Relaxed structures from a DFT study of these cases:
- (cyclopentadienyl)tris(dimethylamido)hafnium adsorbed on a full inhibitor layer of bis(dimethylamino)dimethylsilane (bound by SiMe2(NMe2)2 → SiC6H17N2* + ½ H2; 1.9 per nm²) on bare Ru(0001)
- the reaction HfCp(NMe2)3 → C11H22HfN3* + H* (by C-H scission; HfCp(NMe2)3 = (cyclopentadienyl)tris(dimethylamido)hafnium) at a full inhibitor layer of bis(dimethylamino)dimethylsilane (bound by SiMe2(NMe2)2 → SiC6H17N2* + ½ H2; 1.9 per nm²) on bare Ru(0001)
- the reaction HfCp(NMe2)3 → Hf(C5H5)(NMe2)2* + NMe2* (HfCp(NMe2)3 = (cyclopentadienyl)tris(dimethylamido)hafnium) at a full inhibitor layer of bis(dimethylamino)dimethylsilane (bound by SiMe2(NMe2)2 → SiC6H17N2* + ½ H2; 1.9 per nm²) on bare Ru(0001)
- the reaction [C6H17N2Si]* + HfCp(NMe2)3 → NMe2* + [C6H17N2Si]Hf(C5H5)(NMe2)2* (HfCp(NMe2)3 = (cyclopentadienyl)tris(dimethylamido)hafnium) at a full inhibitor layer of bis(dimethylamino)dimethylsilane (bound by SiMe2(NMe2)2 → SiC6H17N2* + ½ H2; 1.9 per nm²) on bare Ru(0001)
- (cyclopentadienyl)tris(dimethylamido)hafnium adsorbed on a full inhibitor layer of bis(dimethylamino)dimethylsilane (bound by SiMe2(NMe2)2 → SiC6H17N2* + ½ H2; 1.9 per nm²), less one molecule per cell, on bare Ru(0001)
- the reaction HfCp(NMe2)3 → C11H22HfN3* + H* (by C-H scission; HfCp(NMe2)3 = (cyclopentadienyl)tris(dimethylamido)hafnium) at a full inhibitor layer of bis(dimethylamino)dimethylsilane (bound by SiMe2(NMe2)2 → SiC6H17N2* + ½ H2; 1.9 per nm²), less one molecule per cell, on bare Ru(0001)

They can include metastable forms and reference structures, such as a clean host or a free molecule. Learned potentials proposed many of the starting structures, and made any amorphous part.

A slab (C29H74HfN9Ru100Si3), relaxed in r2SCAN+rVV10 with the first 50 atoms held:
216
Lattice="13.485 0 0 -6.7425 11.6784 0 0 0 30" pbc="T T F"
Ru 0 1.557 6
Ru 2.697 1.557 6
Ru 5.394 1.557 6
Ru 8.091 1.557 6
Ru 10.788 1.557 6
Ru -1.349 3.893 6
Ru 1.348 3.893 6
Ru 4.045 3.893 6
Ru 6.742 3.893 6
Ru 9.439 3.893 6
Ru -2.697 6.229 6
Ru 0 6.229 6
Ru 2.697 6.229 6
Ru 5.394 6.229 6
Ru 8.091 6.229 6
Ru -4.046 8.564 6
Ru -1.349 8.564 6
Ru 1.348 8.564 6
Ru 4.045 8.564 6
Ru 6.742 8.564 6
Ru -5.394 10.9 6
Ru -2.697 10.9 6
Ru 0 10.9 6
Ru 2.697 10.9 6
Ru 5.394 10.9 6
Ru 1.348 0.779 8.126
Ru 4.045 0.779 8.126
Ru 6.742 0.779 8.126
Ru 9.439 0.779 8.126
Ru 12.136 0.779 8.126
Ru 0 3.114 8.126
Ru 2.697 3.114 8.126
Ru 5.394 3.114 8.126
Ru 8.091 3.114 8.126
Ru 10.788 3.114 8.126
Ru -1.349 5.45 8.126
Ru 1.348 5.45 8.126
Ru 4.045 5.45 8.126
Ru 6.742 5.45 8.126
Ru 9.439 5.45 8.126
Ru -2.697 7.786 8.126
Ru 0 7.786 8.126
Ru 2.697 7.786 8.126
Ru 5.394 7.786 8.126
Ru 8.091 7.786 8.126
Ru -4.046 10.121 8.126
Ru -1.349 10.121 8.126
Ru 1.348 10.121 8.126
Ru 4.045 10.121 8.126
Ru 6.742 10.121 8.126
Ru 2.691 1.555 10.249
Ru 5.394 1.559 10.248
Ru 8.087 1.555 10.239
Ru 8.086 6.224 10.249
Ru -1.35 8.583 10.212
Ru -5.398 10.906 10.236
Ru 2.698 10.901 10.247
Ru 5.393 10.903 10.246
Ru -0.009 1.563 10.27
Ru 10.801 1.559 10.254
Ru -1.341 3.88 10.253
Ru 1.346 3.888 10.263
Ru 4.058 3.892 10.259
Ru 6.731 3.9 10.272
Ru 9.444 3.892 10.25
Ru -2.703 6.227 10.254
Ru 0.004 6.232 10.254
Ru 2.705 6.221 10.251
Ru 5.397 6.219 10.253
Ru -4.049 8.563 10.252
Ru 1.347 8.562 10.261
Ru 4.042 8.566 10.257
Ru 6.742 8.566 10.252
Ru -2.683 10.9 10.252
Ru -0.012 10.896 10.254
Ru 4.045 0.741 12.286
Ru 6.747 0.737 12.288
Ru 1.393 0.775 12.283
Ru 9.402 0.762 12.268
Ru 2.68 3.095 12.276
Ru 8.099 3.103 12.265
Ru 10.738 3.112 12.344
Ru -1.357 5.438 12.28
Ru 1.353 5.475 12.276
Ru 9.443 5.468 12.28
Ru -2.715 7.79 12.321
Ru 0 7.788 12.321
Ru 2.683 7.796 12.297
Ru 5.384 7.825 12.275
Ru 8.111 7.815 12.281
Ru -4.086 10.145 12.286
Ru 1.385 10.135 12.308
Ru 4.032 10.085 12.291
Ru 6.763 10.089 12.282
Ru 12.137 0.735 12.365
Ru 0.019 3.136 12.41
Ru 5.406 3.086 12.371
Ru 4.018 5.467 12.357
Ru 6.772 5.487 12.381
Ru -1.35 10.119 12.411
C -1.406 8.654 13.976
H -0.529 7.88 14.123
H -2.356 7.967 14.127
C 10.415 2.973 14.471
H -1.446 5.053 14.515
C 3.875 5.589 14.512
H 0.805 0.374 14.63
N 12.177 0.587 14.622
H 3.327 2.862 14.616
N 5.424 3.033 14.633
N -0.187 3.335 14.738
N 6.795 5.683 14.654
H 5.747 7.553 14.672
H 4.348 10.451 14.718
H 6.359 1.176 14.813
H 4.201 1.328 14.765
H 9.552 2.358 14.751
H 7.484 2.531 14.798
H 0.283 5.393 14.801
H 8.883 5.831 14.838
H 3.849 6.639 14.83
H 7.513 7.665 14.765
H 1.663 10.248 14.848
H 6.641 10.551 14.802
H 10.092 0.23 14.858
H 10.255 3.964 14.902
H 2.946 5.147 14.88
H -3.707 10.262 14.915
H 8.251 4.192 15.004
C 4.183 2.378 15.082
C -0.547 4.73 15.067
C 6.642 7.084 15.099
C 4.304 11.464 15.148
C 6.664 11.61 15.099
C 6.516 2.203 15.169
Si 11.925 2.272 15.182
Si 5.349 4.754 15.176
H 1.434 2.078 15.268
H 1.772 3.808 15.265
C 8.061 5.227 15.251
H 1.611 7.804 15.372
C 1.029 3.054 15.517
H 0.584 11.325 15.748
Si -1.265 9.167 15.788
C 1.191 10.426 15.836
H 2.86 0.019 15.926
C -3.505 10.667 15.915
H -0.754 4.843 16.142
H 4.078 2.408 16.179
H 6.589 7.128 16.196
N -2.083 10.642 16.208
H 4.361 11.372 16.241
H 6.75 11.658 16.194
H 6.517 2.193 16.268
H 8.05 5.35 16.344
C 1.187 8.093 16.35
N 0.386 9.303 16.263
H -1.671 6.779 16.489
H 0.837 3.114 16.597
H -3.119 7.761 16.552
H 2 10.611 16.557
H 0.598 7.258 16.732
H -4.099 10.094 16.652
C -2.045 7.766 16.762
H 4.413 8.228 16.854
H 2.022 8.254 17.039
C 11.876 2.194 17.068
C 5.429 4.677 17.059
H 6.949 9.071 17.058
H 10.924 1.759 17.383
H 6.241 4.056 17.446
H -0.815 1.6 17.528
H -1.565 3.198 17.499
H 4.492 4.281 17.458
H 5.554 5.673 17.495
C -1.814 11.203 17.523
H 4.588 0.566 17.56
C 4.788 8.942 17.574
C 6.124 9.39 17.676
H -0.746 11.18 17.74
H -1.916 7.896 17.84
H 8.865 6.873 18.037
H 3.216 6.779 18.216
H -2.336 10.66 18.33
H -4.9 8.525 18.619
C 4.027 9.615 18.563
C 6.196 10.331 18.727
H 2.972 9.483 18.754
C 8.603 7.476 18.92
H 7.75 5.015 19.123
H 3.019 5.284 19.128
H 7.086 10.843 19.065
C 3.067 6.379 19.218
C 4.897 10.472 19.276
N 7.343 7.06 19.493
H 2.081 6.712 19.579
H -4.056 7.354 19.638
C 7.438 5.681 19.942
Hf 5.645 8.134 19.852
N 4.129 6.778 20.118
H 4.624 11.116 20.099
H 6.476 5.322 20.313
H 8.181 5.574 20.746
H 4.023 5.002 21.264
C 3.964 6.094 21.391
H 2.982 6.311 21.839
N 6.015 8.677 21.78
H 8.033 8.15 21.93
H 4.02 9.313 21.988
H 4.735 6.395 22.101
C 7.26 8.651 22.514
C 4.966 9.326 22.538
H 7.616 9.665 22.756
H 5.207 10.375 22.773
H 7.151 8.115 23.47
H 4.787 8.811 23.495

A slab (C29H74HfN9Ru100Si3), relaxed in r2SCAN+rVV10 with the first 50 atoms held:
216
Lattice="13.485 0 0 -6.7425 11.6784 0 0 0 30" pbc="T T F"
Ru 0 1.557 6
Ru 2.697 1.557 6
Ru 5.394 1.557 6
Ru 8.091 1.557 6
Ru 10.788 1.557 6
Ru -1.349 3.893 6
Ru 1.348 3.893 6
Ru 4.045 3.893 6
Ru 6.742 3.893 6
Ru 9.439 3.893 6
Ru -2.697 6.229 6
Ru 0 6.229 6
Ru 2.697 6.229 6
Ru 5.394 6.229 6
Ru 8.091 6.229 6
Ru -4.046 8.564 6
Ru -1.349 8.564 6
Ru 1.348 8.564 6
Ru 4.045 8.564 6
Ru 6.742 8.564 6
Ru -5.394 10.9 6
Ru -2.697 10.9 6
Ru 0 10.9 6
Ru 2.697 10.9 6
Ru 5.394 10.9 6
Ru 1.348 0.779 8.126
Ru 4.045 0.779 8.126
Ru 6.742 0.779 8.126
Ru 9.439 0.779 8.126
Ru 12.136 0.779 8.126
Ru 0 3.114 8.126
Ru 2.697 3.114 8.126
Ru 5.394 3.114 8.126
Ru 8.091 3.114 8.126
Ru 10.788 3.114 8.126
Ru -1.349 5.45 8.126
Ru 1.348 5.45 8.126
Ru 4.045 5.45 8.126
Ru 6.742 5.45 8.126
Ru 9.439 5.45 8.126
Ru -2.697 7.786 8.126
Ru 0 7.786 8.126
Ru 2.697 7.786 8.126
Ru 5.394 7.786 8.126
Ru 8.091 7.786 8.126
Ru -4.046 10.121 8.126
Ru -1.349 10.121 8.126
Ru 1.348 10.121 8.126
Ru 4.045 10.121 8.126
Ru 6.742 10.121 8.126
Ru 2.693 1.556 10.249
Ru 5.393 1.561 10.248
Ru 8.089 1.554 10.237
Ru -1.35 8.583 10.214
Ru -5.398 10.905 10.238
Ru 2.698 10.9 10.242
Ru 5.393 10.902 10.245
Ru -0.009 1.561 10.268
Ru 10.8 1.56 10.253
Ru -1.344 3.881 10.254
Ru 1.346 3.889 10.257
Ru 4.055 3.893 10.262
Ru 6.727 3.903 10.272
Ru 9.444 3.891 10.258
Ru -2.702 6.227 10.255
Ru 0.002 6.231 10.254
Ru 2.705 6.221 10.25
Ru 5.399 6.219 10.255
Ru 8.087 6.225 10.252
Ru -4.046 8.563 10.253
Ru 1.348 8.561 10.258
Ru 4.043 8.565 10.258
Ru 6.744 8.567 10.252
Ru -2.682 10.901 10.253
Ru -0.013 10.894 10.251
Ru 6.745 0.723 12.279
Ru 1.394 0.772 12.28
Ru 4.043 0.754 12.293
Ru 9.402 0.759 12.265
Ru 2.688 3.086 12.276
Ru 8.1 3.109 12.264
Ru -1.356 5.441 12.278
Ru 1.352 5.475 12.274
Ru 9.443 5.47 12.285
Ru -2.71 7.788 12.327
Ru 0 7.788 12.322
Ru 2.684 7.798 12.296
Ru 5.382 7.824 12.277
Ru 8.116 7.818 12.279
Ru -4.086 10.145 12.288
Ru 1.384 10.134 12.298
Ru 4.023 10.087 12.288
Ru 6.761 10.094 12.283
Ru 12.131 0.737 12.365
Ru 0.023 3.129 12.396
Ru 5.393 3.089 12.37
Ru 10.745 3.12 12.356
Ru 4.015 5.458 12.36
Ru 6.776 5.495 12.39
Ru -1.344 10.117 12.417
C -1.385 8.661 13.995
H -0.505 7.883 14.127
H -2.331 7.975 14.148
H 7.689 3.018 14.447
C 10.496 3.076 14.501
C 3.84 5.494 14.517
H 5.507 7.518 14.536
N 12.117 0.593 14.619
H 6.925 1.431 14.646
N 5.584 3.045 14.622
H -1.214 5.081 14.611
H 0.717 0.187 14.661
N -0.079 3.27 14.693
N 6.75 5.769 14.678
H 7.249 7.822 14.737
H 4.156 10.542 14.706
H 10.004 0.387 14.799
H 4.687 1.149 14.843
H 9.614 2.515 14.827
H 0.54 5.289 14.797
H -3.647 10.219 14.751
H 6.417 10.46 14.825
H 10.395 4.09 14.898
H 2.956 4.957 14.862
H 3.715 6.522 14.88
H 3.579 2.516 15.027
C 6.89 2.478 14.968
H 1.954 3.534 15.026
H 8.79 6.192 14.951
C 6.421 7.166 15.037
H 1.45 1.856 15.094
C -0.316 4.672 15.096
H 2.008 8.773 15.149
H 1.255 11.196 15.104
C 6.535 11.513 15.12
C 4.175 11.561 15.122
Si 11.983 2.295 15.181
H 8.379 4.502 15.234
Si 5.358 4.746 15.184
C 4.579 2.162 15.253
C 1.165 2.867 15.367
C 8.033 5.517 15.371
Si -1.206 9.147 15.815
C -3.609 10.51 15.808
H -3.979 11.543 15.872
H 7.091 2.518 16.05
H 6.279 7.256 16.124
C 1.503 8.702 16.129
C 0.827 10.998 16.102
H -0.444 4.752 16.185
N 0.393 9.626 16.239
H 4.193 11.481 16.217
H 6.608 11.557 16.214
H -0.018 11.671 16.244
H 4.727 2.113 16.341
H 1.176 7.668 16.258
N -2.26 10.424 16.318
H 7.932 5.722 16.446
H -4.316 9.87 16.367
H 1.08 2.955 16.459
H -2.525 7.14 16.455
H -0.814 6.834 16.729
C -1.592 7.595 16.803
H 4.567 8.656 16.844
H 2.242 8.921 16.909
H 1.594 11.231 16.856
C 11.995 2.218 17.068
C 5.435 4.637 17.062
H 7.185 9.117 17.118
H 11.052 1.791 17.418
H 6.272 4.042 17.435
H 4.516 4.188 17.446
H -0.684 1.622 17.504
H -1.427 3.223 17.492
H 5.513 5.625 17.525
C 5.029 9.215 17.644
C -2.192 10.836 17.709
H 4.252 0.209 17.809
C 6.41 9.47 17.781
H 3.287 7.202 17.866
H -1.712 7.84 17.862
H 9.121 6.829 18.089
H -1.177 10.728 18.094
H -2.864 10.244 18.353
H 2.946 5.586 18.472
H -4.686 8.477 18.652
C 4.358 9.846 18.721
C 3.087 6.635 18.772
H 3.294 9.822 18.907
C 6.601 10.255 18.941
H 7.884 4.973 19.026
C 8.798 7.429 18.953
H 2.124 6.981 19.184
H -5.935 10.601 19.328
N 7.502 7.015 19.44
C 5.329 10.491 19.523
N 4.162 6.768 19.734
H -3.912 7.306 19.726
Hf 5.773 8.045 19.8
C 7.549 5.622 19.85
H 6.565 5.266 20.165
H 5.14 11.052 20.425
H 3.985 4.79 20.475
H 8.25 5.473 20.686
C 3.946 5.833 20.827
H 2.957 5.98 21.288
H 4.699 5.958 21.607
N 5.969 8.275 21.816
H 3.943 8.827 21.95
H 7.992 7.795 22.048
C 7.159 8.192 22.631
C 4.844 8.786 22.571
H 7.457 9.176 23.027
H 5.03 9.798 22.963
H 4.613 8.142 23.434
H 7.004 7.533 23.5

A slab (C18H51N6Ru100Si3), relaxed in r2SCAN+rVV10 with the first 50 atoms held:
178
Lattice="13.485 0 0 -6.7425 11.6784 0 0 0 25" pbc="T T F"
Ru 0 1.557 6
Ru 2.697 1.557 6
Ru 5.394 1.557 6
Ru 8.091 1.557 6
Ru 10.788 1.557 6
Ru -1.349 3.893 6
Ru 1.348 3.893 6
Ru 4.045 3.893 6
Ru 6.742 3.893 6
Ru 9.439 3.893 6
Ru -2.697 6.229 6
Ru 0 6.229 6
Ru 2.697 6.229 6
Ru 5.394 6.229 6
Ru 8.091 6.229 6
Ru -4.046 8.564 6
Ru -1.349 8.564 6
Ru 1.348 8.564 6
Ru 4.045 8.564 6
Ru 6.742 8.564 6
Ru -5.394 10.9 6
Ru -2.697 10.9 6
Ru 0 10.9 6
Ru 2.697 10.9 6
Ru 5.394 10.9 6
Ru 1.348 0.779 8.126
Ru 4.045 0.779 8.126
Ru 6.742 0.779 8.126
Ru 9.439 0.779 8.126
Ru 12.136 0.779 8.126
Ru 0 3.114 8.126
Ru 2.697 3.114 8.126
Ru 5.394 3.114 8.126
Ru 8.091 3.114 8.126
Ru 10.788 3.114 8.126
Ru -1.349 5.45 8.126
Ru 1.348 5.45 8.126
Ru 4.045 5.45 8.126
Ru 6.742 5.45 8.126
Ru 9.439 5.45 8.126
Ru -2.697 7.786 8.126
Ru 0 7.786 8.126
Ru 2.697 7.786 8.126
Ru 5.394 7.786 8.126
Ru 8.091 7.786 8.126
Ru -4.046 10.121 8.126
Ru -1.349 10.121 8.126
Ru 1.348 10.121 8.126
Ru 4.045 10.121 8.126
Ru 6.742 10.121 8.126
Ru 2.694 1.553 10.247
Ru 8.079 1.576 10.235
Ru -1.331 3.884 10.23
Ru 9.436 3.89 10.243
Ru -1.349 8.568 10.237
Ru 1.347 8.562 10.235
Ru 6.742 8.57 10.244
Ru -5.397 10.901 10.248
Ru 2.705 10.885 10.24
Ru 0.001 1.563 10.264
Ru 5.385 1.564 10.266
Ru 10.8 1.564 10.25
Ru 1.343 3.888 10.251
Ru 4.056 3.896 10.259
Ru 6.729 3.896 10.273
Ru -2.69 6.231 10.258
Ru -0.003 6.228 10.265
Ru 2.707 6.226 10.257
Ru 5.401 6.222 10.257
Ru 8.092 6.228 10.251
Ru -4.043 8.561 10.256
Ru 4.042 8.575 10.255
Ru -2.696 10.905 10.253
Ru 0 10.887 10.253
Ru 5.387 10.892 10.259
Ru 4.025 0.737 12.286
Ru 1.356 0.772 12.301
Ru 6.719 0.753 12.291
Ru 9.393 0.804 12.262
Ru 12.162 0.76 12.297
Ru 2.653 3.103 12.281
Ru 8.107 3.121 12.277
Ru 10.792 3.128 12.321
Ru -1.344 5.447 12.332
Ru 1.354 5.49 12.288
Ru 4.033 5.489 12.337
Ru 9.447 5.476 12.274
Ru -2.688 7.799 12.307
Ru -0.009 7.803 12.293
Ru 2.655 7.795 12.285
Ru 5.409 7.818 12.269
Ru 8.119 7.808 12.29
Ru -4.05 10.124 12.306
Ru -1.377 10.099 12.302
Ru 6.783 10.112 12.291
Ru 1.353 10.165 12.33
Ru 0.001 3.126 12.406
Ru 5.367 3.091 12.394
Ru 6.777 5.466 12.375
Ru 4.073 10.118 12.412
C 1.48 11.533 14.007
H 8.872 0.818 14.07
C -1.191 3.784 14.071
H 11.234 3.33 14.211
H -1.408 4.918 14.198
H 12.452 0.123 14.447
H 7.252 0.222 14.397
H 2.962 3.294 14.515
C 3.918 5.728 14.473
H 10.866 0.952 14.556
N 6.903 5.436 14.64
H 3.564 1.624 14.74
N 5.097 3.069 14.687
H 8.15 3.711 14.659
N 4.057 10.5 14.684
H 2.971 5.321 14.844
H 8.992 5.253 14.801
H 3.946 6.776 14.781
H 7.942 7.27 14.779
H 1.935 8.217 14.802
C 11.456 0.115 14.935
H 1.112 1.583 14.892
H 0.238 6.194 14.931
H 6.183 7.41 14.869
C 3.713 2.67 15.026
H 5.655 1.106 15.144
C 8.091 4.705 15.113
H 5.883 9.538 15.082
H 6.997 2.257 15.164
Si 5.307 4.785 15.17
C 7.031 6.807 15.182
H 4.447 8.507 15.242
Si 2.35 10.564 15.311
C 5.953 2.119 15.423
C 4.844 9.502 15.425
C 1.8 8.849 15.684
H 0.64 0.173 15.852
C 0.869 1.246 15.906
H 9.109 1.672 15.904
Si -0.633 3.577 15.872
C 0.631 5.99 15.933
H 0.73 8.842 15.907
H 11.628 0.271 16.002
H 1.615 6.448 15.994
H 3.526 2.766 16.105
N 0.757 4.567 16.177
H 8.105 4.615 16.209
H 7.101 6.796 16.279
N -0.252 1.992 16.438
H 1.766 1.348 16.536
H 5.829 2.227 16.509
H -2.361 5.208 16.48
H 2.332 8.396 16.523
H 4.824 9.708 16.508
H -0.016 6.498 16.67
H 10.524 3.594 16.837
N 2.284 11.442 16.805
C 9.071 1.208 16.892
C -2.076 4.232 16.886
C 5.374 4.806 17.058
H 9.957 1.542 17.448
H 8.188 1.603 17.415
C 1.442 4.344 17.44
H 2.409 4.859 17.425
H 5.181 5.82 17.419
H 4.593 4.17 17.482
H 6.325 4.479 17.485
H 1.623 3.282 17.606
H 12.617 0.482 17.771
C -0.592 1.547 17.773
H -1.82 4.382 17.938
H 2.248 9.77 18.084
C 2.307 10.855 18.129
H 12.054 2.109 18.181
H 0.883 4.735 18.309
H 0.257 1.649 18.468
H 3.225 11.124 18.673
H 1.457 11.216 18.726

A slab (C29H74HfN9Ru100Si3), relaxed in r2SCAN+rVV10 with the first 50 atoms held:
216
Lattice="13.485 0 0 -6.7425 11.6784 0 0 0 30" pbc="T T F"
Ru 0 1.557 6
Ru 2.697 1.557 6
Ru 5.394 1.557 6
Ru 8.091 1.557 6
Ru 10.788 1.557 6
Ru -1.349 3.893 6
Ru 1.348 3.893 6
Ru 4.045 3.893 6
Ru 6.742 3.893 6
Ru 9.439 3.893 6
Ru -2.697 6.229 6
Ru 0 6.229 6
Ru 2.697 6.229 6
Ru 5.394 6.229 6
Ru 8.091 6.229 6
Ru -4.046 8.564 6
Ru -1.349 8.564 6
Ru 1.348 8.564 6
Ru 4.045 8.564 6
Ru 6.742 8.564 6
Ru -5.394 10.9 6
Ru -2.697 10.9 6
Ru 0 10.9 6
Ru 2.697 10.9 6
Ru 5.394 10.9 6
Ru 1.348 0.779 8.126
Ru 4.045 0.779 8.126
Ru 6.742 0.779 8.126
Ru 9.439 0.779 8.126
Ru 12.136 0.779 8.126
Ru 0 3.114 8.126
Ru 2.697 3.114 8.126
Ru 5.394 3.114 8.126
Ru 8.091 3.114 8.126
Ru 10.788 3.114 8.126
Ru -1.349 5.45 8.126
Ru 1.348 5.45 8.126
Ru 4.045 5.45 8.126
Ru 6.742 5.45 8.126
Ru 9.439 5.45 8.126
Ru -2.697 7.786 8.126
Ru 0 7.786 8.126
Ru 2.697 7.786 8.126
Ru 5.394 7.786 8.126
Ru 8.091 7.786 8.126
Ru -4.046 10.121 8.126
Ru -1.349 10.121 8.126
Ru 1.348 10.121 8.126
Ru 4.045 10.121 8.126
Ru 6.742 10.121 8.126
Ru 2.694 1.554 10.241
Ru 8.078 1.573 10.237
Ru -1.329 3.883 10.227
Ru 1.348 3.885 10.239
Ru 9.435 3.888 10.242
Ru -1.363 8.558 10.235
Ru 1.348 8.567 10.238
Ru 6.739 8.574 10.234
Ru -5.406 10.908 10.244
Ru 2.705 10.886 10.245
Ru 0.002 1.566 10.259
Ru 5.386 1.564 10.259
Ru 10.794 1.563 10.251
Ru 4.056 3.898 10.253
Ru 6.731 3.897 10.267
Ru -2.695 6.232 10.251
Ru -0.009 6.228 10.259
Ru 2.712 6.228 10.251
Ru 5.402 6.223 10.25
Ru 8.096 6.23 10.251
Ru -4.032 8.554 10.269
Ru 4.046 8.575 10.253
Ru -2.695 10.906 10.258
Ru -0.006 10.886 10.268
Ru 5.387 10.892 10.258
Ru 1.35 0.791 12.294
Ru 4.028 0.776 12.276
Ru 6.721 0.767 12.285
Ru 9.396 0.806 12.27
Ru 12.163 0.76 12.29
Ru 2.653 3.095 12.272
Ru 8.111 3.133 12.275
Ru 10.794 3.129 12.316
Ru -1.326 5.43 12.318
Ru 1.356 5.487 12.277
Ru 4.028 5.489 12.331
Ru 9.441 5.459 12.286
Ru 0.039 7.766 12.271
Ru 2.662 7.794 12.281
Ru 5.419 7.819 12.262
Ru 8.083 7.804 12.294
Ru -1.352 10.092 12.346
Ru 6.763 10.12 12.281
Ru -4.087 10.158 12.302
Ru 1.373 10.174 12.327
Ru 0.009 3.125 12.401
Ru 5.362 3.106 12.377
Ru 6.775 5.46 12.371
Ru 4.074 10.116 12.416
Ru -2.659 7.836 12.475
H -4.024 7.03 13.381
H 8.839 0.788 14.11
C -1.19 3.74 14.052
C 1.482 11.491 14.05
H 11.224 3.301 14.177
H -1.389 4.872 14.203
H -1.233 9.641 14.173
H 7.239 0.135 14.428
C -1.924 8.699 14.37
H -4.454 9.81 14.395
H 12.414 0.152 14.471
C 3.842 5.707 14.462
H 10.808 0.932 14.597
N 5.156 3.105 14.648
H 3.016 3.161 14.642
N 6.846 5.489 14.646
H -3.11 10.994 14.615
H 3.743 1.543 14.742
H 8.282 3.917 14.741
H 6.009 7.418 14.657
H -1.196 7.963 14.733
H 1.957 8.136 14.75
N 4.062 10.475 14.691
H 7.145 2.431 14.823
H 2.912 5.242 14.808
H 0.397 6.037 14.793
H 3.811 6.748 14.793
H 1.191 1.55 14.855
H 7.759 7.379 14.861
C 11.422 0.106 14.962
H 8.914 5.526 15.013
H 5.898 9.523 15.032
H 5.902 1.225 15.118
C 3.842 2.582 15.076
C 6.823 6.879 15.137
C -3.649 10.164 15.105
Si 5.261 4.811 15.156
C 8.06 4.872 15.218
C 6.177 2.263 15.287
H 4.47 8.498 15.281
Si 2.36 10.491 15.319
C 4.875 9.495 15.425
N -2.757 9.099 15.473
C 1.815 8.76 15.637
H 0.689 0.102 15.741
C 0.93 1.17 15.851
Si -0.658 3.458 15.851
C 0.58 5.9 15.868
H 0.744 8.755 15.855
H 11.586 0.242 16.032
H -4.185 10.593 15.961
H 8.841 1.554 16.057
H 1.532 6.378 16.087
H 3.738 2.607 16.169
N 0.674 4.494 16.206
H 6.702 6.914 16.227
H -1.673 11.391 16.2
H 7.974 4.733 16.304
N -0.193 1.888 16.402
H 6.24 2.44 16.368
H 10.404 3.372 16.387
H -0.204 6.442 16.421
H 1.823 1.237 16.498
H -2.428 4.997 16.545
H 2.33 8.294 16.479
H 7.675 8.869 16.523
H 4.902 9.726 16.502
C -2.23 3.942 16.767
N 2.3 11.296 16.86
C 9.02 1.056 17.011
C 5.297 4.823 17.052
C -1.46 11.659 17.235
H 6.374 0.109 17.322
H 2.437 4.752 17.295
H 4.819 0.96 17.436
H 9.969 1.434 17.413
C 1.46 4.269 17.405
H 4.973 5.801 17.417
H 4.597 4.091 17.462
H 6.272 4.616 17.5
C 8.116 8.761 17.501
H 1.626 3.203 17.564
Hf -2.87 8.937 17.552
H 12.752 0.317 17.695
C -0.521 1.397 17.722
H 8.227 1.368 17.707
H 8.516 6.568 17.664
H -2.202 3.836 17.851
H 2.619 9.58 18.045
H 12.089 1.897 18.132
C 8.566 7.555 18.101
N -1.943 10.646 18.133
C 2.596 10.665 18.132
H 0.079 9.121 18.16
H -5.309 10.866 18.225
H 1.001 4.677 18.321
H 0.652 7.448 18.268
N -1.45 7.675 18.325
H 0.312 1.536 18.431
C -5.105 9.819 18.398
H 3.567 10.996 18.533
H -0.877 5.666 18.592
C -0.108 8.155 18.627
H -2.606 5.962 18.742
H 1.832 10.924 18.88
C -1.625 6.383 18.954
C -4.399 7.88 19.377
C -1.665 11 19.506
C -4.511 9.271 19.558
H -0.597 11.232 19.637
H 0.038 8.262 19.714
H 4.513 0.211 19.828
H -1.503 6.451 20.047
H -3.975 7.186 20.085
H -1.901 10.179 20.184
H -4.191 9.827 20.425
